Relaxed structures from a DFT study of these cases:
- MoO2Cl2 adsorbed on a full inhibitor layer of HCOOH (bound by HCOOH → CHO2* + ½ H2; 5.6 per nm²) on bare TiN(100)
- the reaction [CHO2]* + MoO2Cl2 → Cl* + [CHO2]MoO2Cl* at a full inhibitor layer of HCOOH (bound by HCOOH → CHO2* + ½ H2; 5.6 per nm²) on bare TiN(100)
- the reaction MoO2Cl2 → MoO2Cl* + Cl* at a full inhibitor layer of HCOOH (bound by HCOOH → CHO2* + ½ H2; 5.6 per nm²) on bare TiN(100)
- MoO2Cl2 adsorbed on a full inhibitor layer of HCOOH (bound by HCOOH → CHO2* + ½ H2; 5.6 per nm²), less one molecule per cell, on bare TiN(100)
- the reaction MoO2Cl2 → MoO2Cl* + Cl* at a full inhibitor layer of HCOOH (bound by HCOOH → CHO2* + ½ H2; 5.6 per nm²), less one molecule per cell, on bare TiN(100)
- the reaction [CHO2]* + MoO2Cl2 → Cl* + [CHO2]MoO2Cl* at a full inhibitor layer of HCOOH (bound by HCOOH → CHO2* + ½ H2; 5.6 per nm²), less one molecule per cell, on bare TiN(100)

They can include metastable forms and reference structures, such as a clean host or a free molecule. Learned potentials proposed many of the starting structures, and made any amorphous part.

A slab (C9Cl2H9MoN80O20Ti80), relaxed in r2SCAN+rVV10 with the first 80 atoms held:
201
Lattice="13.3585 0 0 0 13.3585 0 0 0 25" pbc="T T F"
N 0 0 6
N 6.679 0 6
Ti 4.676 0.668 6
Ti 11.355 0.668 6
N 2.672 1.336 6
N 9.351 1.336 6
Ti 0.668 2.004 6
Ti 7.347 2.004 6
N 5.343 2.672 6
N 12.023 2.672 6
Ti 3.34 3.34 6
Ti 10.019 3.34 6
N 1.336 4.008 6
N 8.015 4.008 6
Ti 6.011 4.676 6
Ti 12.691 4.676 6
N 4.008 5.343 6
N 10.687 5.343 6
Ti 2.004 6.011 6
Ti 8.683 6.011 6
N 0 6.679 6
N 6.679 6.679 6
Ti 4.676 7.347 6
Ti 11.355 7.347 6
N 2.672 8.015 6
N 9.351 8.015 6
Ti 0.668 8.683 6
Ti 7.347 8.683 6
N 5.343 9.351 6
N 12.023 9.351 6
Ti 3.34 10.019 6
Ti 10.019 10.019 6
N 1.336 10.687 6
N 8.015 10.687 6
Ti 6.011 11.355 6
Ti 12.691 11.355 6
N 4.008 12.023 6
N 10.687 12.023 6
Ti 2.004 12.691 6
Ti 8.683 12.691 6
Ti 0 0 8.112
Ti 6.679 0 8.112
N 4.676 0.668 8.112
N 11.355 0.668 8.112
Ti 2.672 1.336 8.112
Ti 9.351 1.336 8.112
N 0.668 2.004 8.112
N 7.347 2.004 8.112
Ti 5.343 2.672 8.112
Ti 12.023 2.672 8.112
N 3.34 3.34 8.112
N 10.019 3.34 8.112
Ti 1.336 4.008 8.112
Ti 8.015 4.008 8.112
N 6.011 4.676 8.112
N 12.691 4.676 8.112
Ti 4.008 5.343 8.112
Ti 10.687 5.343 8.112
N 2.004 6.011 8.112
N 8.683 6.011 8.112
Ti 0 6.679 8.112
Ti 6.679 6.679 8.112
N 4.676 7.347 8.112
N 11.355 7.347 8.112
Ti 2.672 8.015 8.112
Ti 9.351 8.015 8.112
N 0.668 8.683 8.112
N 7.347 8.683 8.112
Ti 5.343 9.351 8.112
Ti 12.023 9.351 8.112
N 3.34 10.019 8.112
N 10.019 10.019 8.112
Ti 1.336 10.687 8.112
Ti 8.015 10.687 8.112
N 6.011 11.355 8.112
N 12.691 11.355 8.112
Ti 4.008 12.023 8.112
Ti 10.687 12.023 8.112
N 2.004 12.691 8.112
N 8.683 12.691 8.112
Ti 4.658 0.669 10.221
Ti 11.364 0.676 10.225
Ti 0.669 1.991 10.227
Ti 7.354 2.005 10.222
Ti 3.343 3.332 10.228
Ti 10.03 3.333 10.219
N 1.339 4.007 10.243
Ti 6.019 4.671 10.222
Ti 12.69 4.67 10.233
Ti 2.013 6.015 10.218
Ti 8.686 6.014 10.227
Ti 11.36 7.344 10.226
Ti 4.676 7.351 10.223
Ti 0.662 8.688 10.226
Ti 7.349 8.679 10.225
Ti 3.336 10.014 10.226
Ti 10.013 10.021 10.226
Ti 6.004 11.361 10.221
Ti 12.687 11.356 10.232
Ti 1.997 12.703 10.223
Ti 8.676 12.687 10.221
N 6.672 0.004 10.257
N 2.67 1.339 10.263
N 9.354 1.331 10.255
N 5.348 2.668 10.253
N 12.028 2.674 10.258
N 8.024 4.007 10.258
N 4.015 5.341 10.255
N 10.689 5.342 10.257
N 0.004 6.677 10.258
N 6.68 6.677 10.256
N 2.669 8.016 10.256
N 9.354 8.015 10.258
N 5.344 9.352 10.255
N 12.018 9.352 10.261
N 1.333 10.69 10.263
N 8.007 10.686 10.255
N 3.999 12.021 10.256
N 10.683 12.025 10.259
N 13.354 13.353 10.255
N 0.661 1.995 12.247
N 4.64 0.66 12.285
N 11.364 0.671 12.273
N 7.379 2.01 12.29
N 10.038 3.313 12.278
N 3.367 3.354 12.297
Ti 1.355 4.021 12.318
N 6.037 4.648 12.29
N 12.703 4.691 12.325
N 2.027 5.988 12.281
N 8.675 6.033 12.295
N 11.369 7.322 12.293
N 4.667 7.366 12.296
N 0.654 8.707 12.295
N 7.356 8.661 12.296
N 3.351 9.994 12.288
N 9.996 10.043 12.292
N 12.678 11.345 12.338
N 5.985 11.381 12.288
N 1.995 12.712 12.269
N 8.641 12.683 12.284
Ti 6.67 0.005 12.367
Ti 9.357 1.326 12.369
Ti 5.355 2.669 12.359
Ti 8.031 4.005 12.37
Ti 4.03 5.344 12.366
Ti 10.696 5.345 12.37
Ti 0.006 6.678 12.375
Ti 6.682 6.676 12.368
Ti 2.672 8.006 12.371
Ti 9.351 8.017 12.372
Ti 5.339 9.351 12.367
Ti 12.014 9.357 12.38
Ti 1.332 10.674 12.378
Ti 7.991 10.689 12.366
Ti 3.991 12.028 12.367
Ti 10.664 12.019 12.374
Ti 13.35 13.352 12.424
Ti 2.665 1.346 12.528
Ti 12.02 2.675 12.469
O 6.489 0.319 14.38
O 9.523 1.01 14.379
O 2.562 1.683 14.367
O 5.537 2.361 14.381
O 12.185 2.784 14.369
O 1.431 3.711 14.354
O 8.368 4.136 14.383
O 10.361 5.186 14.377
O 4.352 5.475 14.387
O 6.357 6.504 14.387
O 0.342 6.818 14.373
O 2.357 7.821 14.386
O 9.674 8.172 14.385
O 11.689 9.175 14.384
O 5.656 9.524 14.384
O 7.662 10.552 14.383
O 1.702 10.787 14.368
O 3.661 11.893 14.376
O 10.419 12.304 14.37
Cl 0.011 0.017 14.732
C 6.014 1.341 14.943
C 9.372 4.655 14.943
C 5.358 5.984 14.949
C 1.353 7.304 14.945
C 10.692 8.655 14.948
C 6.655 10.046 14.945
C 2.669 11.351 14.938
C 9.979 13.335 14.94
C 2.15 2.745 15.067
Mo 0.092 2.989 15.67
H 2.916 3.178 15.715
H 6.016 1.34 16.041
H 9.385 4.641 16.041
H 5.363 5.973 16.047
H 1.356 7.269 16.042
H 10.714 8.618 16.045
H 6.648 10.062 16.043
H 2.651 11.374 16.034
H 9.991 13.335 16.037
O 13.282 4.438 16.491
Cl 0.052 1.595 17.511

A slab (C9Cl2H9MoN80O20Ti80), relaxed in r2SCAN+rVV10 with the first 80 atoms held:
201
Lattice="13.3585 0 0 0 13.3585 0 0 0 25" pbc="T T F"
N 0 0 6
N 6.679 0 6
Ti 4.676 0.668 6
Ti 11.355 0.668 6
N 2.672 1.336 6
N 9.351 1.336 6
Ti 0.668 2.004 6
Ti 7.347 2.004 6
N 5.343 2.672 6
N 12.023 2.672 6
Ti 3.34 3.34 6
Ti 10.019 3.34 6
N 1.336 4.008 6
N 8.015 4.008 6
Ti 6.011 4.676 6
Ti 12.691 4.676 6
N 4.008 5.343 6
N 10.687 5.343 6
Ti 2.004 6.011 6
Ti 8.683 6.011 6
N 0 6.679 6
N 6.679 6.679 6
Ti 4.676 7.347 6
Ti 11.355 7.347 6
N 2.672 8.015 6
N 9.351 8.015 6
Ti 0.668 8.683 6
Ti 7.347 8.683 6
N 5.343 9.351 6
N 12.023 9.351 6
Ti 3.34 10.019 6
Ti 10.019 10.019 6
N 1.336 10.687 6
N 8.015 10.687 6
Ti 6.011 11.355 6
Ti 12.691 11.355 6
N 4.008 12.023 6
N 10.687 12.023 6
Ti 2.004 12.691 6
Ti 8.683 12.691 6
Ti 0 0 8.112
Ti 6.679 0 8.112
N 4.676 0.668 8.112
N 11.355 0.668 8.112
Ti 2.672 1.336 8.112
Ti 9.351 1.336 8.112
N 0.668 2.004 8.112
N 7.347 2.004 8.112
Ti 5.343 2.672 8.112
Ti 12.023 2.672 8.112
N 3.34 3.34 8.112
N 10.019 3.34 8.112
Ti 1.336 4.008 8.112
Ti 8.015 4.008 8.112
N 6.011 4.676 8.112
N 12.691 4.676 8.112
Ti 4.008 5.343 8.112
Ti 10.687 5.343 8.112
N 2.004 6.011 8.112
N 8.683 6.011 8.112
Ti 0 6.679 8.112
Ti 6.679 6.679 8.112
N 4.676 7.347 8.112
N 11.355 7.347 8.112
Ti 2.672 8.015 8.112
Ti 9.351 8.015 8.112
N 0.668 8.683 8.112
N 7.347 8.683 8.112
Ti 5.343 9.351 8.112
Ti 12.023 9.351 8.112
N 3.34 10.019 8.112
N 10.019 10.019 8.112
Ti 1.336 10.687 8.112
Ti 8.015 10.687 8.112
N 6.011 11.355 8.112
N 12.691 11.355 8.112
Ti 4.008 12.023 8.112
Ti 10.687 12.023 8.112
N 2.004 12.691 8.112
N 8.683 12.691 8.112
Ti 11.358 0.643 10.211
Ti 4.666 0.661 10.228
N 2.673 1.336 10.25
Ti 0.681 1.989 10.213
Ti 7.353 2.004 10.219
N 12.024 2.674 10.23
Ti 3.348 3.346 10.226
Ti 10.004 3.342 10.212
N 1.34 4.006 10.25
Ti 6.026 4.673 10.222
Ti 12.704 4.697 10.231
Ti 2.011 6.011 10.223
Ti 8.688 6.018 10.229
Ti 11.357 7.34 10.229
Ti 4.672 7.353 10.228
Ti 0.663 8.683 10.235
Ti 7.346 8.679 10.228
Ti 3.335 10.026 10.241
Ti 10.016 10.025 10.225
Ti 6.006 11.358 10.222
Ti 12.693 11.359 10.233
Ti 1.986 12.688 10.232
Ti 8.672 12.691 10.223
N 6.674 0.004 10.254
N 9.355 1.332 10.252
N 5.348 2.669 10.252
N 8.019 4.01 10.252
N 4.017 5.345 10.255
N 10.69 5.341 10.258
N 0.005 6.683 10.262
N 6.679 6.68 10.258
N 2.67 8.018 10.263
N 9.354 8.018 10.259
N 5.341 9.354 10.261
N 12.018 9.351 10.265
N 1.332 10.685 10.261
N 8.009 10.686 10.256
N 3.999 12.024 10.267
N 10.682 12.019 10.256
N 13.356 13.355 10.25
Ti 12.034 2.68 12.203
N 4.652 0.676 12.287
N 11.37 0.684 12.265
Ti 2.654 1.349 12.331
N 0.646 2.02 12.268
N 7.382 2.013 12.289
N 3.374 3.338 12.302
N 10.042 3.311 12.283
Ti 1.348 4.001 12.349
N 6.036 4.651 12.284
N 2.025 5.982 12.278
N 8.678 6.031 12.302
N 11.368 7.319 12.296
N 4.666 7.37 12.298
N 0.65 8.696 12.288
N 7.357 8.662 12.297
N 3.344 10.009 12.338
N 9.997 10.044 12.29
N 12.665 11.349 12.321
N 5.996 11.382 12.28
N 1.99 12.702 12.297
N 8.652 12.688 12.296
Ti 6.671 0.016 12.361
Ti 9.362 1.326 12.367
Ti 5.354 2.664 12.36
Ti 8.039 4.001 12.364
N 12.698 4.664 12.372
Ti 4.028 5.334 12.364
Ti 10.695 5.333 12.376
Ti 0.005 6.664 12.385
Ti 6.681 6.678 12.371
Ti 2.676 8.015 12.383
Ti 9.349 8.014 12.374
Ti 5.337 9.361 12.376
Ti 12.009 9.354 12.387
Ti 1.321 10.687 12.396
Ti 7.998 10.694 12.364
Ti 4 12.037 12.388
Ti 10.674 12.025 12.373
Ti 13.339 0.01 12.468
O -0.001 0.119 14.359
O 6.542 0.357 14.397
O 9.595 1.041 14.392
O 5.536 2.376 14.392
O 1.652 3.719 14.386
O 8.347 4.136 14.388
O 10.372 5.127 14.397
O 4.362 5.461 14.384
O 6.361 6.503 14.388
O 0.339 6.826 14.389
O 2.379 7.776 14.378
O 9.65 8.175 14.39
O 11.659 9.19 14.381
O 5.679 9.521 14.397
O 7.689 10.543 14.386
O 3.965 12.16 14.398
O 10.5 12.337 14.38
O 2.409 1.593 14.454
Cl 1.302 10.703 14.751
C 5.364 5.975 14.947
C 1.36 7.307 14.949
C 6.699 10.009 14.95
C 10.069 0.011 14.95
C 6.072 1.385 14.952
C 2.176 2.753 14.966
C 9.358 4.63 14.954
C 10.653 8.696 14.95
C 3.927 12.266 15.634
Mo 1.078 13.34 15.812
H 10.116 0.021 16.047
H 2.455 2.883 16.015
H 5.37 5.961 16.045
H 1.362 7.317 16.046
H 10.65 8.721 16.047
H 6.728 9.966 16.048
H 6.13 1.42 16.05
H 9.357 4.622 16.052
H 4.814 11.986 16.217
O 2.945 12.687 16.323
O 0.933 1.334 16.793
Cl 13.166 12.037 17.227

A slab (C9Cl2H9MoN80O20Ti80, net moment 0.9 μB), relaxed in r2SCAN+rVV10 with the first 80 atoms held:
201
Lattice="13.3585 0 0 0 13.3585 0 0 0 25" pbc="T T F"
N 0 0 6
N 6.679 0 6
Ti 4.676 0.668 6
Ti 11.355 0.668 6
N 2.672 1.336 6
N 9.351 1.336 6
Ti 0.668 2.004 6
Ti 7.347 2.004 6
N 5.343 2.672 6
N 12.023 2.672 6
Ti 3.34 3.34 6
Ti 10.019 3.34 6
N 1.336 4.008 6
N 8.015 4.008 6
Ti 6.011 4.676 6
Ti 12.691 4.676 6
N 4.008 5.343 6
N 10.687 5.343 6
Ti 2.004 6.011 6
Ti 8.683 6.011 6
N 0 6.679 6
N 6.679 6.679 6
Ti 4.676 7.347 6
Ti 11.355 7.347 6
N 2.672 8.015 6
N 9.351 8.015 6
Ti 0.668 8.683 6
Ti 7.347 8.683 6
N 5.343 9.351 6
N 12.023 9.351 6
Ti 3.34 10.019 6
Ti 10.019 10.019 6
N 1.336 10.687 6
N 8.015 10.687 6
Ti 6.011 11.355 6
Ti 12.691 11.355 6
N 4.008 12.023 6
N 10.687 12.023 6
Ti 2.004 12.691 6
Ti 8.683 12.691 6
Ti 0 0 8.112
Ti 6.679 0 8.112
N 4.676 0.668 8.112
N 11.355 0.668 8.112
Ti 2.672 1.336 8.112
Ti 9.351 1.336 8.112
N 0.668 2.004 8.112
N 7.347 2.004 8.112
Ti 5.343 2.672 8.112
Ti 12.023 2.672 8.112
N 3.34 3.34 8.112
N 10.019 3.34 8.112
Ti 1.336 4.008 8.112
Ti 8.015 4.008 8.112
N 6.011 4.676 8.112
N 12.691 4.676 8.112
Ti 4.008 5.343 8.112
Ti 10.687 5.343 8.112
N 2.004 6.011 8.112
N 8.683 6.011 8.112
Ti 0 6.679 8.112
Ti 6.679 6.679 8.112
N 4.676 7.347 8.112
N 11.355 7.347 8.112
Ti 2.672 8.015 8.112
Ti 9.351 8.015 8.112
N 0.668 8.683 8.112
N 7.347 8.683 8.112
Ti 5.343 9.351 8.112
Ti 12.023 9.351 8.112
N 3.34 10.019 8.112
N 10.019 10.019 8.112
Ti 1.336 10.687 8.112
Ti 8.015 10.687 8.112
N 6.011 11.355 8.112
N 12.691 11.355 8.112
Ti 4.008 12.023 8.112
Ti 10.687 12.023 8.112
N 2.004 12.691 8.112
N 8.683 12.691 8.112
Ti 11.361 0.643 10.21
Ti 4.667 0.661 10.228
N 2.674 1.336 10.247
Ti 0.681 1.988 10.209
Ti 7.353 2.004 10.219
N 12.024 2.674 10.229
Ti 3.348 3.346 10.227
Ti 10.003 3.342 10.212
Ti 6.026 4.673 10.222
Ti 12.704 4.697 10.233
Ti 2.01 6.012 10.224
Ti 8.689 6.018 10.229
Ti 11.357 7.341 10.229
Ti 4.672 7.354 10.228
Ti 0.663 8.684 10.236
Ti 7.346 8.68 10.228
Ti 3.335 10.026 10.241
Ti 10.016 10.024 10.225
Ti 6.006 11.358 10.223
Ti 12.693 11.358 10.228
Ti 1.983 12.689 10.232
Ti 8.672 12.691 10.222
N 6.674 0.004 10.253
N 9.356 1.332 10.254
N 5.348 2.669 10.252
N 1.34 4.006 10.251
N 8.019 4.01 10.252
N 4.017 5.345 10.255
N 10.691 5.341 10.258
N 0.005 6.683 10.262
N 6.679 6.68 10.258
N 2.67 8.019 10.263
N 9.354 8.017 10.259
N 5.34 9.355 10.261
N 12.018 9.352 10.266
N 1.333 10.685 10.261
N 8.009 10.686 10.256
N 3.998 12.024 10.268
N 10.681 12.019 10.254
N 13.355 13.355 10.254
Ti 12.035 2.679 12.202
N 4.652 0.675 12.285
N 11.373 0.681 12.264
Ti 2.652 1.347 12.326
N 0.646 2.012 12.263
N 7.383 2.012 12.29
N 3.374 3.338 12.303
N 10.043 3.311 12.283
Ti 1.35 4.004 12.349
N 6.036 4.651 12.285
N 2.025 5.98 12.279
N 8.678 6.031 12.301
N 11.368 7.32 12.296
N 4.666 7.371 12.298
N 0.65 8.697 12.289
N 7.356 8.662 12.297
N 3.343 10.013 12.339
N 9.997 10.044 12.29
N 5.995 11.383 12.281
N 12.665 11.357 12.317
N 1.985 12.706 12.296
N 8.651 12.688 12.295
Ti 6.671 0.016 12.361
Ti 9.361 1.326 12.368
Ti 5.354 2.663 12.361
Ti 8.039 4.002 12.364
N 12.698 4.662 12.374
Ti 4.029 5.333 12.365
Ti 10.696 5.332 12.376
Ti 0.005 6.664 12.386
Ti 6.68 6.678 12.371
Ti 2.675 8.015 12.383
Ti 9.349 8.014 12.375
Ti 5.337 9.361 12.376
Ti 12.008 9.35 12.387
Ti 1.321 10.69 12.401
Ti 7.998 10.694 12.364
Ti 4.003 12.037 12.385
Ti 10.673 12.025 12.37
Ti 13.334 0.01 12.506
O 13.356 0.129 14.37
O 6.54 0.354 14.396
O 9.599 1.039 14.39
O 5.534 2.372 14.392
O 1.656 3.713 14.385
O 8.346 4.142 14.388
O 10.371 5.133 14.396
O 4.362 5.463 14.385
O 6.36 6.506 14.387
O 0.34 6.825 14.389
O 2.38 7.775 14.378
O 9.651 8.176 14.39
O 11.659 9.19 14.38
O 5.68 9.522 14.397
O 7.691 10.541 14.385
O 3.955 12.177 14.4
O 10.5 12.334 14.375
O 2.417 1.588 14.455
Cl 1.301 10.702 14.747
C 10.074 0.009 14.948
C 5.363 5.98 14.947
C 1.362 7.305 14.949
C 6.702 10.005 14.95
C 6.066 1.378 14.952
C 2.191 2.752 14.963
C 9.355 4.641 14.954
C 10.654 8.696 14.95
C 3.939 12.238 15.64
Mo 1.113 -0.001 15.825
H 10.125 0.018 16.044
H 2.488 2.89 16.006
H 5.367 5.97 16.046
H 1.364 7.313 16.046
H 10.651 8.721 16.047
H 6.734 9.957 16.048
H 6.114 1.407 16.051
H 9.35 4.644 16.052
H 4.833 11.925 16.196
O 2.977 12.643 16.36
O 1.033 1.331 16.842
Cl 13.169 12.054 17.22
